Relaxed structures from a DFT study of LiNbO3 (R3c); LiNbO3-type structure, in shear on (0001) along [2-1-10]

They can include metastable forms, forms that only their symmetry keeps from distorting, and reference structures, such as a clean host or a free molecule. Many lattices were held, and may come from another functional.

The crystal (2 Li, 2 Nb and 6 O atoms), relaxed in r2SCAN with its shear strain held at 1.4% and its other strains free:
10
Lattice="2.6302 1.4819 4.6285 -2.507 1.4819 4.6285 0.0712 -2.9663 4.6285" pbc="T T T"
Li 0.058 -0.004 3.917
O -0.576 -1.438 5.507
O 1.64 0.148 5.497
O -0.852 1.286 5.506
Nb 0.114 -0.008 6.941
O 1.102 -1.328 7.823
O -1.55 -0.203 7.815
O 0.757 1.526 7.815
Nb -2.419 -1.477 9.256
Li 0.154 0.002 10.86

The crystal (2 Li, 2 Nb and 6 O atoms), relaxed in r2SCAN with its shear strain held at 3.5% and its other strains free:
10
Lattice="2.7252 1.4771 4.6326 -2.4153 1.4771 4.6326 0.1759 -2.9705 4.6326" pbc="T T T"
Li 0.143 -0.013 3.924
O -0.461 -1.443 5.518
O 1.746 0.135 5.491
O -0.753 1.284 5.512
Nb 0.282 -0.025 6.948
O 1.26 -1.33 7.835
O -1.399 -0.212 7.818
O 0.914 1.518 7.816
Nb -2.199 -1.477 9.264
Li 0.385 -0.004 10.872

The crystal (2 Li, 2 Nb and 6 O atoms), relaxed in r2SCAN with its shear strain held at 7% and its other strains free:
10
Lattice="2.8899 1.4538 4.6458 -2.2647 1.4538 4.6458 0.3466 -2.9911 4.6458" pbc="T T T"
Li 0.286 -0.038 3.946
O -0.267 -1.467 5.545
O 1.93 0.099 5.488
O -0.585 1.261 5.523
Nb 0.552 -0.074 6.969
O -1.145 -0.25 7.838
O 1.177 1.482 7.826
O 1.526 -1.356 7.859
Nb -1.844 -1.513 9.293
Li 0.771 -0.052 10.915

The crystal (2 Li, 2 Nb and 6 O atoms), relaxed in r2SCAN with its shear strain held at 10.5% and its other strains free:
10
Lattice="3.0582 1.4136 4.6692 -2.1198 1.4136 4.6692 0.5193 -3.0257 4.6692" pbc="T T T"
Li 0.448 -0.07 3.992
O 2.115 0.049 5.494
O -0.416 1.218 5.536
O -0.073 -1.51 5.584
Nb 0.811 -0.147 7.006
O 1.431 1.424 7.848
O 1.792 -1.41 7.886
O -0.892 -0.309 7.881
Nb -1.494 -1.586 9.343
Li 1.153 -0.155 10.989

The crystal (2 Li, 2 Nb and 6 O atoms), relaxed in r2SCAN with its shear strain held at 17.5% and its other strains free:
10
Lattice="3.4155 1.261 4.7531 -1.878 1.261 4.7531 0.892 -3.173 4.7531" pbc="T T T"
Li 0.865 -0.174 4.159
O 2.474 -0.08 5.554
O -0.116 1.039 5.574
O 0.339 -1.689 5.713
Nb 1.303 -0.424 7.121
O 1.853 1.204 7.94
O 2.327 -1.64 7.962
O -0.385 -0.564 8.048
Nb -0.814 -1.896 9.506
Li 1.962 -0.579 11.269

The crystal (2 Li, 2 Nb and 6 O atoms), relaxed in r2SCAN with its shear strain held at 12.25% and its other strains free:
10
Lattice="3.1437 1.3858 4.6852 -2.052 1.3858 4.6852 0.6089 -3.0511 4.6852" pbc="T T T"
Li 0.532 -0.091 4.02
O 2.208 0.02 5.504
O -0.336 1.187 5.546
O 0.027 -1.541 5.609
Nb 0.938 -0.197 7.031
O 1.927 -1.451 7.903
O -0.763 -0.353 7.911
O 1.552 1.383 7.866
Nb -1.321 -1.64 9.376
Li 1.348 -0.225 11.038

The crystal (2 Li, 2 Nb and 6 O atoms), relaxed in r2SCAN with its shear strain held at 15.75% and its other strains free:
10
Lattice="3.3235 1.309 4.728 -1.9306 1.309 4.728 0.7936 -3.1239 4.728" pbc="T T T"
Li 0.746 -0.141 4.111
O 2.388 -0.046 5.534
O -0.186 1.096 5.563
O 0.232 -1.63 5.674
Nb 1.183 -0.337 7.089
O 2.193 -1.565 7.943
O 1.76 1.273 7.91
O -0.512 -0.48 7.995
Nb -0.983 -1.796 9.459
Li 1.756 -0.438 11.184

The crystal (2 Li, 2 Nb and 6 O atoms), relaxed in r2SCAN with its shear strain held at 14% and its other strains free:
10
Lattice="3.2326 1.3523 4.7047 -1.9876 1.3523 4.7047 0.6986 -3.0824 4.7047" pbc="T T T"
Li 0.637 -0.112 4.064
O 2.299 -0.011 5.516
O 0.127 -1.58 5.639
O -0.258 1.147 5.554
Nb 1.061 -0.258 7.058
O 2.06 -1.499 7.922
O -0.637 -0.407 7.949
O 1.661 1.336 7.885
Nb -1.152 -1.707 9.414
Li 1.546 -0.316 11.102

The crystal (2 Li, 2 Nb and 6 O atoms), relaxed in r2SCAN with its shear strain held at 14.84% and its other strains free:
10
Lattice="3.2773 1.3352 4.7158 -1.9597 1.3352 4.7158 0.7427 -3.0985 4.7158" pbc="T T T"
Li 0.691 -0.124 4.085
O 2.342 -0.025 5.525
O -0.223 1.126 5.559
O 0.177 -1.599 5.655
Nb 1.119 -0.289 7.073
O 2.121 -1.525 7.933
O 1.709 1.311 7.898
O -0.579 -0.437 7.97
Nb -1.072 -1.742 9.436
Li 1.648 -0.361 11.139

The crystal (2 Li, 2 Nb and 6 O atoms), relaxed in PBEsol with its shear strain held at 1.4% and its other strains free:
10
Lattice="2.6302 1.4812 4.6099 -2.5062 1.4812 4.6099 0.0695 -2.9662 4.6099" pbc="T T T"
Li 0.058 -0.004 3.895
O -0.568 -1.437 5.492
O 1.634 0.154 5.479
O -0.855 1.274 5.489
Nb 0.113 -0.009 6.903
O 1.108 -1.32 7.798
O -1.547 -0.211 7.789
O 0.747 1.528 7.787
Nb -2.42 -1.478 9.208
Li 0.154 -0.001 10.809

The crystal (2 Li, 2 Nb and 6 O atoms), relaxed in PBEsol with its shear strain held at 3.5% and its other strains free:
10
Lattice="2.7254 1.4755 4.6134 -2.4146 1.4755 4.6134 0.1731 -2.9712 4.6134" pbc="T T T"
Li 0.144 -0.012 3.9
O -0.453 -1.444 5.504
O 1.74 0.14 5.47
O -0.756 1.269 5.495
Nb 0.28 -0.027 6.909
O 1.266 -1.321 7.812
O -1.396 -0.22 7.792
O 0.903 1.52 7.786
Nb -2.202 -1.48 9.216
Li 0.384 -0.01 10.82

The crystal (2 Li, 2 Nb and 6 O atoms), relaxed in PBEsol with its shear strain held at 7% and its other strains free:
10
Lattice="2.89 1.45 4.6259 -2.2632 1.45 4.6259 0.3412 -2.9924 4.6259" pbc="T T T"
Li 0.289 -0.034 3.926
O -0.262 -1.471 5.533
O 1.923 0.099 5.462
O -0.588 1.24 5.504
Nb 0.547 -0.08 6.929
O 1.532 -1.348 7.837
O -1.144 -0.255 7.812
O 1.164 1.484 7.789
Nb -1.849 -1.52 9.242
Li 0.766 -0.067 10.862

The crystal (2 Li, 2 Nb and 6 O atoms), relaxed in PBEsol with its shear strain held at 10.5% and its other strains free:
10
Lattice="3.0569 1.4093 4.6485 -2.1172 1.4093 4.6485 0.5122 -3.0271 4.6485" pbc="T T T"
Li 0.444 -0.069 3.969
O 2.108 0.047 5.467
O -0.42 1.194 5.516
O -0.069 -1.515 5.572
Nb 0.806 -0.154 6.967
O 1.418 1.426 7.807
O 1.799 -1.401 7.866
O -0.89 -0.313 7.852
Nb -1.502 -1.595 9.291
Li 1.151 -0.163 10.935

The crystal (2 Li, 2 Nb and 6 O atoms), relaxed in PBEsol with its shear strain held at 17.5% and its other strains free:
10
Lattice="3.4136 1.258 4.7346 -1.8792 1.258 4.7346 0.8854 -3.1702 4.7346" pbc="T T T"
Li 0.88 -0.164 4.136
O 2.466 -0.078 5.53
O -0.118 1.017 5.558
O 0.338 -1.697 5.706
Nb 1.293 -0.427 7.084
O 2.33 -1.627 7.939
O 1.83 1.206 7.905
O -0.387 -0.563 8.026
Nb -0.819 -1.899 9.463
Li 1.943 -0.586 11.216

The crystal (2 Li, 2 Nb and 6 O atoms), relaxed in PBEsol with its shear strain held at 12.25% and its other strains free:
10
Lattice="3.1431 1.3828 4.6649 -2.0497 1.3828 4.6649 0.6005 -3.051 4.6649" pbc="T T T"
Li 0.535 -0.087 4.001
O 2.2 0.02 5.476
O -0.339 1.164 5.525
O 0.03 -1.545 5.598
Nb 0.931 -0.202 6.991
O 1.536 1.386 7.825
O 1.933 -1.438 7.882
O -0.764 -0.355 7.883
Nb -1.33 -1.646 9.326
Li 1.343 -0.233 10.986

The crystal (2 Li, 2 Nb and 6 O atoms), relaxed in PBEsol with its shear strain held at 15.75% and its other strains free:
10
Lattice="3.3214 1.306 4.7082 -1.9303 1.306 4.7082 0.7867 -3.1226 4.7082" pbc="T T T"
Li 0.759 -0.134 4.09
O 2.378 -0.044 5.506
O -0.188 1.074 5.547
O 0.233 -1.636 5.664
Nb 1.174 -0.34 7.051
O 2.198 -1.552 7.92
O 1.741 1.276 7.871
O -0.513 -0.48 7.97
Nb -0.989 -1.8 9.411
Li 1.739 -0.447 11.128

The crystal (2 Li, 2 Nb and 6 O atoms), relaxed in PBEsol with its shear strain held at 14% and its other strains free:
10
Lattice="3.2319 1.3498 4.6848 -1.9864 1.3498 4.6848 0.6903 -3.0809 4.6848" pbc="T T T"
Li 0.643 -0.107 4.043
O 2.29 -0.01 5.489
O -0.262 1.124 5.535
O 0.13 -1.584 5.629
Nb 1.053 -0.261 7.02
O 1.643 1.34 7.845
O 2.065 -1.485 7.902
O -0.639 -0.408 7.922
Nb -1.16 -1.712 9.366
Li 1.54 -0.321 11.051

The crystal (2 Li, 2 Nb and 6 O atoms), relaxed in RPBE with its shear strain held at 1.4% and its other strains free:
10
Lattice="2.6855 1.5146 4.7282 -2.5664 1.5146 4.7282 0.0794 -3.0327 4.7282" pbc="T T T"
Li 0.064 -0.009 4.005
O -0.549 -1.483 5.613
O 1.666 0.196 5.611
O -0.909 1.294 5.618
Nb 0.119 -0.011 7.11
O 1.131 -1.321 7.981
O -1.553 -0.239 7.974
O 0.73 1.542 7.981
Nb -2.467 -1.509 9.474
Li 0.163 0.005 11.098

The crystal (2 Li, 2 Nb and 6 O atoms), relaxed in RPBE with its shear strain held at 3.5% and its other strains free:
10
Lattice="2.7791 1.5103 4.7322 -2.4798 1.5103 4.7322 0.1971 -3.0372 4.7322" pbc="T T T"
Li 0.16 -0.023 4.011
O -0.428 -1.487 5.619
O 1.768 0.19 5.61
O -0.815 1.301 5.626
Nb 0.296 -0.028 7.115
O 1.291 -1.327 7.989
O -1.401 -0.256 7.975
O 0.881 1.531 7.99
Nb -2.235 -1.505 9.481
Li 0.406 0.005 11.11

The crystal (2 Li, 2 Nb and 6 O atoms), relaxed in RPBE with its shear strain held at 7% and its other strains free:
10
Lattice="2.9489 1.4687 4.7481 -2.3412 1.4687 4.7481 0.3851 -3.0724 4.7481" pbc="T T T"
Li 0.328 -0.066 4.048
O -0.227 -1.527 5.645
O 1.952 0.143 5.617
O -0.654 1.264 5.632
Nb 0.572 -0.111 7.135
O 1.561 -1.387 8.009
O -1.149 -0.326 7.999
O 1.129 1.466 8.009
Nb -1.867 -1.575 9.51
Li 0.81 -0.085 11.165

The crystal (2 Li, 2 Nb and 6 O atoms), relaxed in RPBE with its shear strain held at 14% and its other strains free:
10
Lattice="3.3225 1.2792 4.8189 -2.128 1.2792 4.8189 0.7911 -3.2676 4.8189" pbc="T T T"
Li 0.782 -0.21 4.203
O -0.38 1.048 5.641
O 2.309 -0.004 5.67
O 0.207 -1.742 5.758
Nb 1.079 -0.468 7.221
O 2.121 -1.674 8.064
O -0.642 -0.657 8.142
O 1.516 1.191 8.08
Nb -1.175 -1.973 9.637
Li 1.666 -0.65 11.438

The crystal (2 Li, 2 Nb and 6 O atoms), relaxed in RPBE with its shear strain held at 8.75% and its other strains free:
10
Lattice="3.0393 1.4345 4.7613 -2.2783 1.4345 4.7613 0.4799 -3.1037 4.7613" pbc="T T T"
Li 0.425 -0.094 4.078
O 2.046 0.111 5.626
O -0.577 1.229 5.635
O -0.124 -1.561 5.665
Nb 0.703 -0.176 7.153
O 1.697 -1.437 8.023
O -1.023 -0.382 8.023
O 1.241 1.417 8.021
Nb -1.691 -1.642 9.534
Li 1.017 -0.177 11.213

The crystal (2 Li, 2 Nb and 6 O atoms), relaxed in RPBE with its shear strain held at 12.25% and its other strains free:
10
Lattice="3.2289 1.3337 4.7979 -2.1745 1.3337 4.7979 0.683 -3.2059 4.7979" pbc="T T T"
Li 0.668 -0.172 4.165
O -0.441 1.114 5.639
O 0.092 -1.673 5.722
O 2.224 0.033 5.652
Nb 0.953 -0.365 7.196
O 1.976 -1.586 8.052
O -0.772 -0.556 8.097
O 1.425 1.275 8.053
Nb -1.346 -1.853 9.599
Li 1.446 -0.481 11.357

The crystal (2 Li, 2 Nb and 6 O atoms), relaxed in RPBE with its shear strain held at 11.37% and its other strains free:
10
Lattice="3.1803 1.3613 4.7879 -2.1981 1.3613 4.7879 0.6303 -3.1766 4.7879" pbc="T T T"
Li 0.603 -0.151 4.143
O 2.18 0.053 5.644
O -0.473 1.147 5.638
O 0.036 -1.641 5.706
Nb 0.891 -0.313 7.184
O 1.905 -1.545 8.045
O 1.383 1.314 8.044
O -0.835 -0.507 8.076
Nb -1.432 -1.794 9.582
Li 1.337 -0.396 11.317

The crystal (2 Li, 2 Nb and 6 O atoms), relaxed in RPBE with its shear strain held at 10.5% and its other strains free:
10
Lattice="3.1333 1.3896 4.7782 -2.2217 1.3896 4.7782 0.5776 -3.148 4.7782" pbc="T T T"
Li 0.54 -0.129 4.12
O 2.136 0.074 5.636
O -0.506 1.177 5.637
O -0.019 -1.61 5.691
Nb 0.829 -0.26 7.173
O 1.836 -1.502 8.038
O 1.34 1.354 8.035
O -0.898 -0.458 8.056
Nb -1.518 -1.735 9.565
Li 1.23 -0.308 11.28
